Relaxed structures from a DFT study of a kink in the B step (close-packed, with a triangular microfacet) on the (111) surface of Ir (Fm-3m); unreconstructed, from the vicinal (9 11 5) surface with kinks 6.8 Å apart and terraces 7.8 Å wide

They can include metastable forms, forms that only their symmetry keeps from distorting, and reference structures, such as a clean host or a free molecule. Many lattices were held, and may come from another functional.

A slab (19 Ir atoms), relaxed in PBEsol:
19
Lattice="2.712 0 0 0 8.1361 0 0 0 23.5" pbc="T T F"
Ir 1.356 4.165 6.134
Ir 0 6.341 6.71
Ir 1.356 0.415 7.323
Ir 0 2.69 7.857
Ir 1.356 4.978 8.591
Ir 0 7.253 9.225
Ir 1.356 1.377 9.817
Ir 0 3.625 10.477
Ir 1.356 5.894 11.104
Ir 0 0 11.75
Ir 1.356 2.242 12.396
Ir 0 4.511 13.023
Ir 1.356 6.759 13.683
Ir 0 0.883 14.275
Ir 1.356 3.158 14.909
Ir 0 5.446 15.643
Ir 1.356 7.721 16.177
Ir 0 1.795 16.79
Ir 1.356 3.971 17.366

A slab (47 Ir atoms), relaxed in PBEsol:
47
Lattice="7.1754 0 0 2.5626 7.722 0 0 0 23.7" pbc="T T F"
Ir 2.015 3.735 6.165
Ir 6.692 4.548 6.401
Ir 4.097 5.311 6.609
Ir 8.69 6.184 6.837
Ir 6.118 7.01 7.081
Ir 1.014 0.089 7.314
Ir 5.631 0.959 7.576
Ir 3.067 1.837 7.744
Ir 7.665 2.637 7.975
Ir 5.121 3.509 8.238
Ir 2.582 4.383 8.574
Ir 7.182 5.247 8.848
Ir 4.629 6.101 9.093
Ir 9.234 6.962 9.333
Ir 4.096 0.093 9.572
Ir 1.541 0.944 9.808
Ir 6.156 1.784 10.056
Ir 3.597 2.63 10.326
Ir 8.206 3.474 10.582
Ir 5.648 4.327 10.829
Ir 3.089 5.186 11.08
Ir 7.704 6.029 11.337
Ir 5.137 6.877 11.593
Ir 0 0 11.85
Ir 4.601 0.845 12.107
Ir 2.034 1.693 12.363
Ir 6.649 2.536 12.62
Ir 4.09 3.395 12.871
Ir 1.532 4.248 13.118
Ir 6.141 5.092 13.374
Ir 3.582 5.938 13.644
Ir 8.197 6.778 13.892
Ir 5.642 7.629 14.128
Ir 0.504 0.76 14.367
Ir 5.109 1.621 14.607
Ir 2.556 2.475 14.852
Ir 7.156 3.339 15.126
Ir 4.617 4.213 15.462
Ir 2.073 5.085 15.725
Ir 6.671 5.885 15.956
Ir 4.107 6.763 16.124
Ir 8.724 7.633 16.386
Ir 3.62 0.712 16.619
Ir 1.048 1.538 16.863
Ir 5.641 2.411 17.091
Ir 3.046 3.174 17.299
Ir 7.723 3.987 17.535

A slab (14 Ir atoms), relaxed in PBEsol:
14
Lattice="2.712 0 0 0 8.1361 0 0 0 20.3" pbc="T T F"
Ir 2.034 1.675 6.12
Ir 0.678 3.859 6.706
Ir 2.034 6.066 7.336
Ir 0.678 0.211 7.847
Ir 2.034 2.482 8.572
Ir 0.678 4.758 9.24
Ir 2.034 7.025 9.82
Ir 0.678 1.112 10.48
Ir 2.034 3.378 11.06
Ir 0.678 5.654 11.728
Ir 2.034 7.925 12.453
Ir 0.678 2.071 12.964
Ir 2.034 4.278 13.594
Ir 0.678 6.461 14.18

A slab (36 Ir atoms), relaxed in PBEsol:
36
Lattice="7.1754 0 0 2.5626 7.722 0 0 0 20.9" pbc="T T F"
Ir 6.893 0.681 6.169
Ir 4.387 1.496 6.399
Ir 1.793 2.265 6.603
Ir 6.385 3.145 6.832
Ir 3.82 3.968 7.068
Ir 8.453 4.772 7.306
Ir 5.897 5.642 7.588
Ir 3.325 6.514 7.753
Ir 7.922 7.315 7.981
Ir 2.819 0.467 8.24
Ir 7.45 1.345 8.567
Ir 4.875 2.21 8.836
Ir 2.318 3.06 9.082
Ir 6.921 3.917 9.332
Ir 4.341 4.767 9.578
Ir 8.966 5.612 9.833
Ir 6.405 6.464 10.082
Ir 3.845 7.302 10.324
Ir 5.893 0.42 10.576
Ir 3.333 1.258 10.818
Ir 0.772 2.11 11.067
Ir 5.397 2.955 11.322
Ir 2.817 3.805 11.568
Ir 7.42 4.662 11.818
Ir 4.863 5.512 12.064
Ir 2.288 6.377 12.333
Ir 6.919 7.255 12.66
Ir 1.816 0.407 12.919
Ir 6.413 1.208 13.147
Ir 3.841 2.08 13.312
Ir 1.285 2.95 13.594
Ir 5.918 3.754 13.832
Ir 3.353 4.577 14.068
Ir 7.945 5.457 14.297
Ir 5.351 6.226 14.501
Ir 2.845 7.041 14.731
